Relaxed structures: Fm-3m SrO(100) on Immm Rb2PtS2(001)

2 cells of SrO(100) on 1 of Rb2PtS2(001), with [011] along [100]; the film is strained by +0.0% and −0.3% in the plane and +0.3% along its normal. The learned potential PET-MAD placed the film on the substrate, for up to three pairs of terminations. DFT then relaxed up to 6 Å on each side of the interface, with the rest of the substrate held and the rest of the film rigid, and the same atoms of each slab alone.

The interface (14 O, 5 Pt, 10 Rb, 10 S and 14 Sr atoms), relaxed in r2SCAN+rVV10:
53
Lattice="3.6415 0 0 0 7.2623 0 0 0 53.76" pbc="T T F"
Rb 1.82 3.635 6.51
Pt 1.814 0.001 8.173
S 3.637 1.522 8.171
S 3.634 5.741 8.171
Rb 1.814 3.631 10.128
Rb 0.001 7.261 11.207
S 1.821 2.104 13.107
Pt 0 3.631 13.107
S 1.821 5.158 13.107
Rb 0 0 14.984
Rb 1.821 3.631 16.125
Pt 1.821 0 18.002
S 0 1.527 18.002
S 0 5.736 18.002
Rb 1.821 3.631 19.88
Rb 0 0 21.021
S 1.821 2.104 22.898
Pt 0 3.631 22.898
S 1.821 5.158 22.898
Rb 0.006 7.253 24.809
Rb 1.845 3.697 25.863
S 0.032 1.533 27.684
Pt 1.852 0.03 27.834
S 0.032 5.798 28.005
Rb 1.857 3.576 29.247
Sr 0.058 6.036 31.754
O 1.88 4.145 31.893
O 1.879 0.546 32.021
Sr 0.057 2.277 31.997
O 0.059 2.341 34.433
Sr 1.879 4.182 34.418
O 0.059 5.965 34.406
Sr 1.879 0.492 34.47
O 1.88 0.524 37.015
Sr 0.059 2.339 37.015
O 1.88 4.155 37.015
Sr 0.059 5.97 37.015
Sr 1.88 0.524 39.598
O 0.059 2.339 39.598
Sr 1.88 4.155 39.598
O 0.059 5.97 39.598
O 1.88 0.524 42.18
Sr 0.059 2.339 42.18
O 1.88 4.155 42.18
Sr 0.059 5.97 42.18
Sr 1.881 0.525 44.762
O 0.058 2.34 44.76
Sr 1.881 4.156 44.762
O 0.058 5.971 44.76
O 1.879 0.519 47.243
O 1.879 4.15 47.243
Sr 0.059 2.339 47.314
Sr 0.059 5.97 47.314

The strained slab of Fm-3m SrO(100) alone (14 O and 14 Sr atoms), relaxed in r2SCAN+rVV10:
28
Lattice="3.6415 0 0 0 7.2623 0 0 0 28.8" pbc="T T F"
Sr 0.067 2.352 6.7
Sr 0.067 5.983 6.7
O 1.887 0.535 6.758
O 1.887 4.166 6.758
Sr 1.887 0.536 9.247
O 0.067 2.352 9.221
Sr 1.887 4.168 9.247
O 0.067 5.983 9.221
O 1.888 0.537 11.818
Sr 0.067 2.352 11.818
O 1.888 4.168 11.818
Sr 0.067 5.983 11.818
Sr 1.888 0.537 14.4
O 0.067 2.352 14.4
Sr 1.888 4.168 14.4
O 0.067 5.983 14.4
O 1.888 0.537 16.983
Sr 0.067 2.352 16.983
O 1.888 4.168 16.983
Sr 0.067 5.983 16.983
Sr 1.888 0.538 19.565
O 0.066 2.353 19.563
Sr 1.888 4.17 19.565
O 0.066 5.985 19.563
O 1.887 0.532 22.046
O 1.887 4.163 22.046
Sr 0.067 2.352 22.117
Sr 0.067 5.983 22.117
